Relaxed structures from a DFT study of atomic Cl adsorbed on bare NiO(100)

They can include metastable forms and reference structures, such as a clean host or a free molecule. Learned potentials proposed many of the starting structures, and made any amorphous part.

A slab (ClNi48O48, net moment 1 μB), relaxed in r2SCAN+rVV10 with the first 32 atoms held:
97
Lattice="11.7369 0 0 0 11.7369 0 0 0 21" pbc="T T F"
O 1.479 1.464 5
O 4.413 1.464 5
O 7.348 1.464 5
O 10.282 1.464 5
Ni 0.016 2.931 5.016
Ni 2.951 2.931 5.016
Ni 5.885 2.931 5.016
Ni 8.819 2.931 5.016
O 1.479 4.398 5
O 4.413 4.398 5
O 7.348 4.398 5
O 10.282 4.398 5
Ni 0.016 5.865 5.016
Ni 2.951 5.865 5.016
Ni 5.885 5.865 5.016
Ni 8.819 5.865 5.016
O 1.479 7.332 5
O 4.413 7.332 5
O 7.348 7.332 5
O 10.282 7.332 5
Ni 0.016 8.799 5.016
Ni 2.951 8.799 5.016
Ni 5.885 8.799 5.016
Ni 8.819 8.799 5.016
O 1.479 10.266 5
O 4.413 10.266 5
O 7.348 10.266 5
O 10.282 10.266 5
Ni 0.016 11.733 5.016
Ni 2.951 11.733 5.016
Ni 5.885 11.733 5.016
Ni 8.819 11.733 5.016
O 0.009 2.936 7.044
O 2.882 2.982 7.037
Ni 1.467 4.397 7
O 0.055 5.801 7.045
O 2.929 5.85 7.044
O 2.933 0.008 7.056
O 11.735 -0.001 7.056
Ni 1.459 1.461 7.061
Ni 4.404 1.462 7.055
Ni 7.333 1.463 7.06
Ni 10.264 1.464 7.059
O 5.855 2.93 7.057
O 8.793 2.926 7.05
Ni 4.406 4.403 7.062
Ni 7.336 4.399 7.06
Ni 10.269 4.401 7.054
O 5.865 5.864 7.056
O 8.802 5.867 7.055
Ni 1.462 7.328 7.057
Ni 4.401 7.334 7.059
Ni 7.337 7.331 7.061
Ni 10.274 7.323 7.066
O 2.937 8.804 7.051
O 5.865 8.799 7.057
O 8.803 8.798 7.054
O 11.732 8.796 7.055
Ni 1.464 10.265 7.06
Ni 4.399 10.268 7.06
Ni 7.336 10.264 7.058
Ni 10.27 10.263 7.061
O 5.863 11.735 7.056
O 8.801 11.734 7.057
O 1.476 4.38 8.872
O 1.447 1.482 9.107
O 4.375 1.473 9.099
O 7.311 1.459 9.114
O 10.257 1.463 9.105
Ni 2.919 2.927 9.096
Ni 5.849 2.936 9.107
Ni 8.778 2.931 9.102
Ni 11.7 2.951 9.113
O 4.37 4.4 9.109
O 7.308 4.4 9.109
O 10.221 4.367 9.059
Ni 2.895 5.879 9.112
Ni 5.848 5.866 9.107
Ni 8.799 5.859 9.111
O 4.386 7.328 9.105
O 7.319 7.33 9.111
O 10.248 7.337 9.085
O 1.481 7.363 9.064
Ni 2.913 8.804 9.101
Ni 5.849 8.797 9.104
Ni 8.789 8.793 9.104
Ni 11.722 8.786 9.11
O 1.448 10.277 9.109
O 4.388 10.274 9.113
O 7.319 10.265 9.101
O 10.254 10.266 9.111
Ni 2.908 11.735 9.104
Ni 5.847 11.733 9.104
Ni 8.785 11.732 9.104
Ni 11.714 11.735 9.106
Ni 11.73 5.855 9.278
Cl 0.4 5.418 11.442

A slab (ClNi48O48, net moment 1 μB), relaxed in r2SCAN+rVV10 with the first 32 atoms held:
97
Lattice="11.7369 0 0 0 11.7369 0 0 0 21" pbc="T T F"
O 1.479 1.464 5
O 4.413 1.464 5
O 7.348 1.464 5
O 10.282 1.464 5
Ni 0.016 2.931 5.016
Ni 2.951 2.931 5.016
Ni 5.885 2.931 5.016
Ni 8.819 2.931 5.016
O 1.479 4.398 5
O 4.413 4.398 5
O 7.348 4.398 5
O 10.282 4.398 5
Ni 0.016 5.865 5.016
Ni 2.951 5.865 5.016
Ni 5.885 5.865 5.016
Ni 8.819 5.865 5.016
O 1.479 7.332 5
O 4.413 7.332 5
O 7.348 7.332 5
O 10.282 7.332 5
Ni 0.016 8.799 5.016
Ni 2.951 8.799 5.016
Ni 5.885 8.799 5.016
Ni 8.819 8.799 5.016
O 1.479 10.266 5
O 4.413 10.266 5
O 7.348 10.266 5
O 10.282 10.266 5
Ni 0.016 11.733 5.016
Ni 2.951 11.733 5.016
Ni 5.885 11.733 5.016
Ni 8.819 11.733 5.016
O 11.732 8.813 7.044
O 8.858 8.864 7.045
Ni 10.27 10.267 6.999
O 8.812 11.728 7.043
O 11.684 11.681 7.036
O 5.859 0.002 7.05
Ni 1.47 1.465 7.055
Ni 4.399 1.464 7.06
Ni 7.33 1.464 7.059
Ni 10.261 1.466 7.061
O 2.928 2.929 7.056
O 5.867 2.93 7.057
O 8.801 2.928 7.056
O 11.736 2.919 7.057
Ni 1.465 4.396 7.06
Ni 4.401 4.399 7.058
Ni 7.336 4.401 7.061
Ni 10.267 4.399 7.06
O 0.003 5.86 7.051
O 2.931 5.865 7.057
O 5.87 5.867 7.054
O 8.797 5.868 7.055
Ni 1.467 7.33 7.059
Ni 4.402 7.333 7.061
Ni 7.34 7.341 7.066
Ni 10.265 7.336 7.058
O 2.93 8.8 7.056
O 5.867 8.797 7.055
Ni 1.472 10.261 7.062
Ni 4.402 10.265 7.06
Ni 7.335 10.263 7.054
O 2.922 11.734 7.057
O 10.28 10.285 8.871
Ni 11.722 -0.001 9.096
O 10.25 1.445 9.107
O 1.441 1.454 9.098
O 4.377 1.468 9.113
O 7.323 1.464 9.106
Ni 2.913 2.931 9.104
Ni 5.851 2.932 9.104
Ni 8.78 2.929 9.106
Ni 11.711 2.929 9.104
O 1.454 4.39 9.113
O 4.385 4.399 9.101
O 7.32 4.398 9.111
O 10.251 4.386 9.109
Ni 2.915 5.867 9.104
Ni 5.855 5.871 9.104
Ni 8.788 5.878 9.109
Ni 11.717 5.86 9.101
O 1.452 7.336 9.106
O 4.385 7.334 9.111
O 7.314 7.327 9.086
O 10.283 7.301 9.065
Ni 2.914 8.797 9.107
Ni 5.865 8.805 9.111
Ni 11.698 8.785 9.112
O 1.437 10.264 9.109
O 4.374 10.264 9.109
O 7.287 10.297 9.059
Ni 2.915 11.728 9.106
Ni 5.845 11.733 9.102
Ni 8.767 11.712 9.113
Ni 8.798 8.81 9.276
Cl 9.225 9.265 11.435
